Relaxed structures: Cmcm AgCuS(010) on Fd-3m C(100)

2 cells of AgCuS(010) on 10 of C(100), with [001] along [01-2]; the film is strained by +1.1% and −1.9% in the plane and +0.1% along its normal. The learned potential PET-MAD placed the film on the substrate, for up to three pairs of terminations. DFT then relaxed up to 6 Å on each side of the interface, with the rest of the substrate held and the rest of the film rigid, and the same atoms of each slab alone.

The strained slab of Cmcm AgCuS(010) alone (28 Ag, 28 Cu and 28 S atoms), relaxed in r2SCAN+rVV10:
84
Lattice="2.5165 7.5494 0 -7.5494 2.5165 0 0 0 38.4" pbc="T T F"
S -1.299 6.679 7.704
S -5.068 7.938 7.705
Cu 0.606 6.099 8.668
Cu -3.246 7.12 8.669
Ag -1.718 4.692 9.035
Ag -5.926 6.096 9.036
Ag -0.842 8.513 9.213
Ag -4.335 9.679 9.215
Cu -0.621 2.423 10.34
S -2.734 2.945 10.431
S -6.166 4.09 10.432
Cu -3.984 4.915 10.537
S 0.572 5.949 11.066
S -3.256 7.049 11.085
Cu -1.307 6.575 12.113
Cu -5.096 7.842 12.111
Ag -2.566 9.093 12.343
Ag 1.222 7.878 12.357
Ag -0.039 4.098 12.571
Cu -2.552 2.83 12.731
Cu -6.318 4.089 12.737
Ag -3.746 5.575 13.146
S -0.689 2.123 13.88
S -4.464 3.381 13.88
S -1.32 6.527 14.439
S -5.095 7.786 14.439
Cu 0.567 5.899 15.516
Cu -3.207 7.157 15.516
Ag -1.949 4.642 15.842
Ag -5.724 5.9 15.842
Ag -0.69 8.415 15.838
Ag -4.464 9.673 15.838
Cu -0.69 2.125 16.165
Cu -4.465 3.383 16.165
S -2.576 2.752 17.242
S -6.351 4.01 17.242
S 0.567 5.898 17.8
S -3.207 7.156 17.8
Cu -1.32 6.528 18.878
Cu -5.095 7.786 18.878
Ag -0.062 4.013 19.204
Ag -3.836 5.271 19.204
Ag 1.198 7.786 19.199
Ag -2.577 9.044 19.199
Cu -2.577 2.754 19.527
Cu -6.352 4.012 19.527
S -0.689 2.123 20.604
S -4.464 3.381 20.604
S -1.32 6.527 21.162
S -5.095 7.786 21.162
Cu 0.567 5.899 22.24
Cu -3.207 7.157 22.24
Ag -1.949 4.642 22.566
Ag -5.724 5.9 22.566
Ag -0.69 8.415 22.561
Ag -4.464 9.673 22.561
Cu -0.69 2.125 22.889
Cu -4.465 3.383 22.889
S -2.576 2.752 23.965
S -6.351 4.01 23.965
S 0.567 5.898 24.524
S -3.207 7.156 24.524
Cu -1.323 6.524 25.586
Cu -5.097 7.782 25.586
Ag -0.074 3.979 25.874
Ag -3.849 5.237 25.874
Ag 1.208 7.815 25.878
Ag -2.566 9.073 25.878
Cu -2.578 2.749 26.267
Cu -6.352 4.008 26.267
S -0.689 2.123 27.329
S -4.464 3.381 27.329
S -1.319 6.538 27.927
S -5.094 7.796 27.927
Cu 0.558 5.879 28.654
Cu -3.217 7.137 28.654
Ag -1.973 4.586 29.255
Ag -5.748 5.845 29.255
Ag -0.669 8.477 29.261
Ag -4.444 9.735 29.261
Cu -0.691 2.128 29.703
Cu -4.465 3.386 29.703
S -2.577 2.759 30.721
S -6.351 4.018 30.721
